Relaxed structures: Pbcn Mo2C(010) on R-3c ScBO3(10-11)

2 cells of Mo2C(010) on 2 of ScBO3(10-11), with [100] along [1-210]; the film is strained by +1.1% and +0.9% in the plane and −1.1% along its normal. The learned potential PET-MAD placed the film on the substrate, for up to three pairs of terminations. DFT then relaxed up to 6 Å on each side of the interface, with the rest of the substrate held and the rest of the film rigid, and the same atoms of each slab alone.

The interface (20 B, 16 C, 32 Mo, 60 O and 20 Sc atoms), relaxed in r2SCAN+rVV10:
148
Lattice="4.7643 0 0 0 10.5346 0 0 0 46.08" pbc="T T F"
O 4.233 5.876 7.127
O 1.513 3.309 7.545
Sc 2.425 5.129 7.545
O 3.589 2.131 7.872
O 1.433 6.833 8.049
B 0.049 6.616 8.114
B 2.309 2.34 8.188
Sc 0.041 2.993 9.14
O 0.797 9.499 9.058
O 3.239 4.448 9.229
O 4.107 7.061 9.222
O 1.704 1.785 9.313
Sc 2.354 8.349 9.307
O 1.065 4.731 10.115
B 0.068 9.894 10.117
O 3.444 9.941 10.079
B 2.421 4.713 10.29
O 4.071 2.249 10.993
O 1.694 7.486 11.022
Sc 2.388 0.946 11.104
Sc 4.756 6.229 11.147
O 0.696 10.229 11.322
O 3.049 5.048 11.452
B 0 2.549 12.149
O 1.379 2.561 12.134
O 3.761 7.825 12.133
B 2.389 7.81 12.176
O 3.072 0.137 12.995
O 0.69 5.405 12.995
Sc 2.382 4.13 13.152
Sc 0 9.398 13.152
O 4.075 2.856 13.309
O 1.692 8.123 13.309
O 1.003 0.449 14.148
B 2.382 0.449 14.148
B 0 5.716 14.148
O 3.385 5.716 14.148
O 1.692 3.31 14.986
O 4.075 8.577 14.986
Sc 0 2.035 15.143
Sc 2.382 7.303 15.143
O 3.072 0.761 15.301
O 0.69 6.028 15.301
B 2.382 3.622 16.139
O 3.761 3.622 16.139
B 0 8.889 16.139
O 1.379 8.889 16.139
O 0.69 1.215 16.977
O 3.072 6.482 16.977
Sc 0 5.208 17.135
Sc 2.382 10.475 17.135
O 1.692 3.933 17.292
O 4.075 9.201 17.292
B 0 1.526 18.131
O 3.385 1.526 18.131
O 1.003 6.794 18.131
B 2.382 6.794 18.131
O 4.075 4.387 18.969
O 1.692 9.654 18.969
Sc 2.382 3.113 19.126
Sc 0 8.38 19.126
O 0.69 1.838 19.283
O 3.072 7.106 19.283
B 0 4.699 20.122
O 1.379 4.699 20.122
B 2.382 9.966 20.122
O 3.761 9.966 20.122
O 3.072 2.292 20.96
O 0.69 7.559 20.96
Sc 0 1.018 21.118
Sc 2.382 6.285 21.118
O 4.075 5.011 21.275
O 1.692 10.278 21.275
O 1.014 2.573 22.139
B 2.395 2.582 22.132
O 3.387 7.84 22.116
B 4.762 7.858 22.116
O 4.062 0.181 22.906
O 1.757 5.389 22.901
Sc 0.021 4.149 23.101
Sc 2.373 9.48 23.078
O 3.066 2.875 23.304
O 0.705 8.163 23.26
B 2.433 5.769 24.031
B 4.679 0.476 24.123
O 1.301 0.408 24.166
O 3.804 5.687 24.183
O 3.173 8.695 24.791
O 0.623 3.328 25.032
Sc 2.333 1.923 25.106
O 1.725 6.188 25.115
Sc 0.113 7.461 25.131
O 3.958 0.846 25.195
B 4.601 3.787 26.038
B 2.58 8.373 25.971
O 3.305 3.321 26.356
O 1.316 8.658 26.36
O 0.117 4.957 26.715
O 3.461 7.509 26.701
Sc 2.715 5.437 26.831
C 1.808 1.025 28.234
Mo 2.963 2.671 28.546
C 1.77 6.279 28.571
Mo 0.637 9.941 28.565
Mo 0.536 4.661 28.756
Mo 3.096 7.838 28.761
Mo 3.119 0.131 29.773
Mo 0.507 1.886 29.776
C 1.803 3.602 29.943
C 1.826 8.937 29.893
Mo 3.054 5.359 30.007
Mo 0.545 7.187 29.987
C 4.191 1.011 31.386
Mo 2.938 2.738 31.5
C 4.183 6.277 31.518
Mo 0.677 9.806 31.466
Mo 0.702 4.532 31.579
Mo 2.922 8.042 31.553
Mo 2.978 0.138 32.917
Mo 0.64 1.878 32.919
C 4.187 3.615 32.945
C 4.206 8.945 32.932
Mo 2.984 5.367 32.977
Mo 0.633 7.187 32.964
C 1.81 1.013 34.469
Mo 3.031 2.738 34.483
Mo 0.592 4.555 34.483
C 1.81 6.28 34.469
Mo 3.031 8.005 34.483
Mo 0.592 9.822 34.483
Mo 3.034 0.123 35.925
Mo 0.586 1.898 35.923
C 1.81 3.645 35.915
Mo 3.034 5.391 35.925
Mo 0.586 7.166 35.923
C 1.81 8.912 35.915
C 4.191 1.01 37.509
Mo 2.909 2.735 37.489
Mo 0.708 4.554 37.489
C 4.191 6.277 37.509
Mo 2.909 8.003 37.489
Mo 0.708 9.821 37.489
Mo 0.682 2.087 38.682
Mo 2.934 5.197 38.681
Mo 0.682 7.354 38.682
Mo 2.934 10.464 38.681
C 4.196 3.645 38.999
C 4.196 8.912 38.999

The strained slab of Pbcn Mo2C(010) alone (16 C and 32 Mo atoms), relaxed in r2SCAN+rVV10:
48
Lattice="4.7643 0 0 0 10.5346 0 0 0 24" pbc="T T F"
C 1.819 0.986 6.724
C 1.819 6.253 6.723
Mo 3.088 2.547 7.02
Mo 0.55 4.692 7.02
Mo 3.088 7.814 7.02
Mo 0.55 9.959 7.02
Mo 3.103 0.079 8.194
Mo 0.536 1.892 8.194
C 1.819 3.619 8.179
Mo 3.103 5.346 8.194
Mo 0.536 7.159 8.194
C 1.819 8.887 8.179
C 4.201 0.986 9.753
Mo 2.939 2.75 9.796
Mo 0.699 4.49 9.795
C 4.201 6.253 9.753
Mo 2.939 8.017 9.796
Mo 0.699 9.757 9.795
Mo 2.989 0.095 11.231
Mo 0.649 1.878 11.231
C 4.201 3.62 11.23
Mo 2.989 5.362 11.231
Mo 0.649 7.146 11.231
C 4.202 8.888 11.23
C 1.819 0.987 12.757
Mo 3.039 2.711 12.771
Mo 0.601 4.528 12.772
C 1.819 6.254 12.757
Mo 3.039 7.979 12.771
Mo 0.601 9.796 12.772
Mo 3.042 0.097 14.213
Mo 0.594 1.872 14.211
C 1.818 3.618 14.203
Mo 3.042 5.364 14.213
Mo 0.594 7.139 14.211
C 1.818 8.885 14.203
C 4.199 0.983 15.797
Mo 2.918 2.709 15.777
Mo 0.717 4.527 15.777
C 4.199 6.25 15.797
Mo 2.918 7.976 15.777
Mo 0.717 9.794 15.777
Mo 0.69 2.06 16.97
Mo 2.943 5.17 16.969
Mo 0.69 7.328 16.97
Mo 2.943 10.438 16.969
C 4.205 3.619 17.287
C 4.205 8.886 17.287

The interface (20 B, 16 C, 32 Mo, 60 O and 20 Sc atoms), relaxed in r2SCAN+rVV10:
148
Lattice="4.7643 0 0 0 10.5346 0 0 0 46.08" pbc="T T F"
O 4.233 5.876 7.124
O 1.513 3.309 7.543
Sc 2.425 5.129 7.543
O 3.589 2.131 7.87
O 1.433 6.833 8.047
B 0.049 6.616 8.112
B 2.309 2.34 8.186
Sc 0.041 2.993 9.138
O 0.797 9.499 9.055
O 3.239 4.448 9.227
O 4.107 7.061 9.219
O 1.704 1.785 9.311
Sc 2.354 8.349 9.305
O 1.065 4.731 10.113
B 0.068 9.894 10.114
O 3.444 9.941 10.077
B 2.421 4.713 10.288
O 4.071 2.249 10.991
O 1.694 7.486 11.02
Sc 2.388 0.946 11.102
Sc 4.756 6.229 11.145
O 0.696 10.229 11.32
O 3.049 5.048 11.45
B 0 2.549 12.147
O 1.379 2.561 12.132
O 3.761 7.825 12.131
B 2.389 7.81 12.174
O 3.072 0.137 12.992
O 0.69 5.405 12.992
Sc 2.382 4.13 13.15
Sc 0 9.398 13.15
O 4.075 2.856 13.307
O 1.692 8.123 13.307
O 1.003 0.449 14.145
B 2.382 0.449 14.145
B 0 5.716 14.145
O 3.385 5.716 14.145
O 1.692 3.31 14.984
O 4.075 8.577 14.984
Sc 0 2.035 15.141
Sc 2.382 7.303 15.141
O 3.072 0.761 15.298
O 0.69 6.028 15.298
B 2.382 3.622 16.137
O 3.761 3.622 16.137
B 0 8.889 16.137
O 1.379 8.889 16.137
O 0.69 1.215 16.975
O 3.072 6.482 16.975
Sc 0 5.208 17.133
Sc 2.382 10.475 17.133
O 1.692 3.933 17.29
O 4.075 9.201 17.29
B 0 1.526 18.128
O 3.385 1.526 18.128
O 1.003 6.794 18.128
B 2.382 6.794 18.128
O 4.075 4.387 18.967
O 1.692 9.654 18.967
Sc 2.382 3.113 19.124
Sc 0 8.38 19.124
O 0.69 1.838 19.281
O 3.072 7.106 19.281
B 0 4.699 20.12
O 1.379 4.699 20.12
B 2.382 9.966 20.12
O 3.761 9.966 20.12
O 3.072 2.292 20.958
O 0.69 7.559 20.958
Sc 0 1.018 21.115
Sc 2.382 6.285 21.115
O 4.075 5.011 21.273
O 1.692 10.278 21.273
O 1.001 2.607 22.096
B 2.375 2.611 22.089
B 0.003 7.836 22.134
O 3.391 7.831 22.108
O 4.061 0.152 22.923
O 1.755 5.45 22.965
Sc 0.003 4.224 23.098
Sc 2.376 9.42 23.079
O 3.082 2.913 23.232
O 0.681 8.116 23.307
O 1.334 0.364 24.136
B 4.713 0.451 24.121
B 2.412 5.77 24.136
O 3.791 5.771 24.221
O 0.724 3.29 24.794
Sc 2.407 1.951 24.917
O 3.077 8.609 24.857
O 4.031 0.861 25.206
Sc 0.052 7.408 25.229
O 1.683 6.054 25.272
B 4.759 3.248 25.947
O 3.411 3.421 25.988
B 2.593 8.481 26.125
O 1.286 8.539 26.517
Sc 2.138 4.83 26.96
O 3.538 8.006 27.032
O 0.782 3.181 27.092
C 0.831 5.872 28.421
C 0.887 0.46 28.478
Mo 4.646 9.316 28.536
Mo 2.006 7.493 28.617
Mo 1.899 2.195 28.727
Mo 4.554 4.143 28.763
Mo 4.449 1.383 30.042
C 3.244 3.109 30.041
Mo 2.128 4.918 30.031
C 3.334 8.421 29.971
Mo 2.104 10.148 30.043
Mo 4.473 6.66 30.094
Mo 2.051 2.219 31.524
Mo 4.465 4.031 31.549
Mo 2.059 7.516 31.466
Mo 4.535 9.32 31.46
C 3.286 0.489 31.563
C 3.26 5.782 31.575
Mo 4.456 1.402 33.044
Mo 2.087 4.864 33.044
Mo 4.467 6.674 33.038
C 0.9 8.405 33.04
Mo 2.101 10.136 33.039
C 0.895 3.131 33.063
C 0.896 0.5 34.519
Mo 2.109 2.222 34.52
Mo 4.447 4.047 34.517
C 0.896 5.768 34.519
Mo 2.109 7.49 34.52
Mo 4.447 9.314 34.517
Mo 4.484 1.409 36.044
C 3.277 3.136 36.013
Mo 2.068 4.862 36.047
Mo 4.484 6.677 36.044
C 3.277 8.404 36.013
Mo 2.068 10.129 36.047
Mo 2.064 2.226 37.48
Mo 4.495 4.053 37.473
Mo 2.064 7.494 37.48
Mo 4.495 9.32 37.473
C 3.277 0.503 37.557
C 3.277 5.771 37.557
Mo 4.692 1.402 38.837
Mo 1.855 4.875 38.836
Mo 4.692 6.67 38.837
Mo 1.855 10.143 38.836
C 0.893 3.138 39.045
C 0.893 8.406 39.045

The strained slab of Pbcn Mo2C(010) alone (16 C and 32 Mo atoms), relaxed in r2SCAN+rVV10:
48
Lattice="4.7643 0 0 0 10.5346 0 0 0 24" pbc="T T F"
C 0.881 0.466 6.697
C 0.881 5.733 6.697
Mo 1.792 2.227 6.861
Mo 4.734 3.971 6.86
Mo 1.792 7.494 6.861
Mo 4.734 9.239 6.86
C 3.264 3.099 8.141
C 3.264 8.367 8.141
Mo 4.505 1.397 8.317
Mo 2.021 4.801 8.316
Mo 4.505 6.664 8.317
Mo 2.021 10.068 8.316
C 3.263 0.465 9.748
Mo 2.046 2.185 9.711
Mo 4.48 4.013 9.71
C 3.263 5.732 9.748
Mo 2.046 7.452 9.711
Mo 4.48 9.28 9.71
Mo 4.442 1.365 11.25
Mo 4.442 6.632 11.25
C 0.881 3.099 11.259
Mo 2.083 4.833 11.251
C 0.881 8.366 11.259
Mo 2.083 10.1 11.251
C 0.88 0.465 12.732
Mo 2.093 2.187 12.732
Mo 4.431 4.011 12.73
C 0.88 5.732 12.732
Mo 2.093 7.454 12.732
Mo 4.431 9.278 12.73
C 3.262 3.101 14.226
C 3.262 8.368 14.226
Mo 4.469 1.373 14.256
Mo 2.053 4.826 14.26
Mo 4.469 6.641 14.256
Mo 2.053 10.093 14.26
Mo 2.049 2.191 15.693
Mo 4.48 4.017 15.686
Mo 2.049 7.458 15.693
Mo 4.48 9.285 15.686
C 3.261 0.468 15.77
C 3.261 5.735 15.77
Mo 4.677 1.367 17.05
Mo 1.84 4.84 17.049
Mo 4.677 6.634 17.05
Mo 1.84 10.107 17.049
C 0.877 3.103 17.258
C 0.877 8.37 17.258
